Relaxed structures: Na(110) on Ti2N(101) (anti-rutile structure)

The metal film is strained to fit the substrate, and the learned potential PET-MAD placed it. DFT then relaxed the substrate's upper half and the film's two nearest planes, with the rest of the film rigid.

The strained film alone (36 Na atoms), relaxed in r2SCAN+rVV10:
36
Lattice="0 9.8499 0 -11.5528 0 0 0 0 31.2293" pbc="T T F"
Na -1.072 4.392 16.617
Na -8.87 4.481 16.62
Na -4.964 4.459 16.621
Na -1.62 7.815 16.599
Na -9.345 7.93 16.646
Na -5.547 7.893 16.624
Na -11.01 1.239 16.981
Na -3.308 1.204 17.045
Na -7.166 1.274 17.017
Na -3.303 6.155 19.532
Na -11.007 6.157 19.588
Na -7.163 6.152 19.557
Na -9.582 2.924 19.793
Na -5.714 2.927 19.809
Na -1.866 2.932 19.807
Na -8.577 9.396 19.81
Na -4.752 9.378 19.816
Na -0.875 9.384 19.78
Na -11.056 1.284 22.777
Na -7.205 1.284 22.777
Na -3.354 1.284 22.777
Na -8.489 4.567 22.777
Na -4.638 4.567 22.777
Na -0.787 4.567 22.777
Na -9.773 7.85 22.777
Na -5.922 7.85 22.777
Na -2.071 7.85 22.777
Na -9.773 2.925 25.754
Na -5.922 2.925 25.754
Na -2.071 2.925 25.754
Na -11.056 6.209 25.754
Na -7.205 6.209 25.754
Na -3.354 6.209 25.754
Na -8.489 9.492 25.754
Na -4.638 9.492 25.754
Na -0.787 9.492 25.754

The substrate's slab alone (32 N and 64 Ti atoms), relaxed in r2SCAN+rVV10:
96
Lattice="0 9.8499 0 -11.5528 0 0 0 0 31.2293" pbc="T T F"
Ti -10.02 3.407 5.503
Ti -4.244 3.407 5.503
Ti -7.138 3.975 5.5
Ti -1.361 3.975 5.5
Ti -10.02 8.332 5.503
Ti -4.244 8.332 5.503
Ti -7.138 8.9 5.5
Ti -1.361 8.9 5.5
N -8.88 0.057 5.941
N -3.103 0.057 5.941
N -5.99 2.407 5.941
N -0.214 2.407 5.941
N -8.88 4.981 5.941
N -3.103 4.981 5.941
N -5.99 7.332 5.941
N -0.214 7.332 5.941
Ti -10.623 0.906 6.745
Ti -4.846 0.906 6.745
Ti -7.734 1.556 6.743
Ti -1.957 1.556 6.743
Ti -10.623 5.831 6.745
Ti -4.846 5.831 6.745
Ti -7.734 6.48 6.743
Ti -1.957 6.48 6.743
Ti -5.91 3.438 7.863
Ti -0.134 3.438 7.863
Ti -8.798 3.948 7.863
Ti -3.022 3.948 7.863
Ti -5.91 8.363 7.863
Ti -0.134 8.363 7.863
Ti -8.798 8.873 7.863
Ti -3.022 8.873 7.863
N -10.498 0.007 8.602
N -4.722 0.007 8.602
N -7.61 2.455 8.602
N -1.834 2.455 8.602
N -10.498 4.932 8.602
N -4.722 4.932 8.602
N -7.61 7.38 8.602
N -1.834 7.38 8.602
Ti -6.374 1.001 9.362
Ti -0.598 1.001 9.362
Ti -9.263 1.462 9.362
Ti -3.486 1.462 9.362
Ti -6.374 5.926 9.362
Ti -0.598 5.926 9.362
Ti -9.263 6.386 9.362
Ti -3.486 6.386 9.362
Ti -7.529 3.443 10.426
Ti -1.752 3.443 10.426
Ti -10.417 3.943 10.426
Ti -4.641 3.943 10.426
Ti -7.529 8.368 10.426
Ti -1.752 8.368 10.426
Ti -10.417 8.868 10.426
Ti -4.641 8.868 10.426
N -9.199 2.467 11.173
N -3.422 2.467 11.173
N -6.311 4.919 11.172
N -0.535 4.919 11.172
N -9.199 7.392 11.173
N -3.422 7.392 11.173
N -6.311 9.844 11.172
N -0.535 9.844 11.172
Ti -8.028 0.955 11.901
Ti -2.251 0.955 11.901
Ti -10.916 1.506 11.902
Ti -5.139 1.506 11.902
Ti -8.028 5.88 11.901
Ti -2.251 5.88 11.901
Ti -10.916 6.43 11.902
Ti -5.139 6.43 11.902
Ti -9.063 3.351 13.04
Ti -3.287 3.351 13.04
Ti -6.175 4.035 13.038
Ti -0.398 4.035 13.038
Ti -9.063 8.275 13.04
Ti -3.287 8.275 13.04
Ti -6.175 8.96 13.038
Ti -0.398 8.96 13.038
N -10.822 2.522 13.835
N -5.045 2.522 13.835
N -7.934 4.863 13.835
N -2.157 4.863 13.835
N -10.822 7.446 13.835
N -5.045 7.446 13.835
N -7.934 9.788 13.835
N -2.157 9.788 13.835
Ti -9.698 0.929 14.256
Ti -3.922 0.929 14.256
Ti -6.813 1.534 14.255
Ti -1.036 1.534 14.255
Ti -9.698 5.854 14.256
Ti -3.922 5.854 14.256
Ti -6.813 6.458 14.255
Ti -1.036 6.458 14.255

The strained film alone (36 Na atoms), relaxed in r2SCAN+rVV10:
36
Lattice="0 9.8499 0 -11.5528 0 0 0 0 31.2293" pbc="T T F"
Na -10.46 2.045 16.5
Na -6.609 2.045 16.5
Na -2.758 2.045 16.5
Na -7.893 5.329 16.5
Na -4.042 5.329 16.5
Na -0.191 5.329 16.5
Na -9.176 8.612 16.5
Na -5.326 8.612 16.5
Na -1.475 8.612 16.5
Na -7.893 0.404 19.477
Na -4.042 0.404 19.477
Na -0.191 0.404 19.477
Na -9.176 3.687 19.477
Na -5.326 3.687 19.477
Na -1.475 3.687 19.477
Na -10.46 6.97 19.477
Na -6.609 6.97 19.477
Na -2.758 6.97 19.477
Na -10.46 2.045 22.453
Na -6.609 2.045 22.453
Na -2.758 2.045 22.453
Na -7.893 5.329 22.453
Na -4.042 5.329 22.453
Na -0.191 5.329 22.453
Na -9.176 8.612 22.453
Na -5.326 8.612 22.453
Na -1.475 8.612 22.453
Na -7.893 0.404 25.429
Na -4.042 0.404 25.429
Na -0.191 0.404 25.429
Na -9.176 3.687 25.429
Na -5.326 3.687 25.429
Na -1.475 3.687 25.429
Na -10.46 6.97 25.429
Na -6.609 6.97 25.429
Na -2.758 6.97 25.429
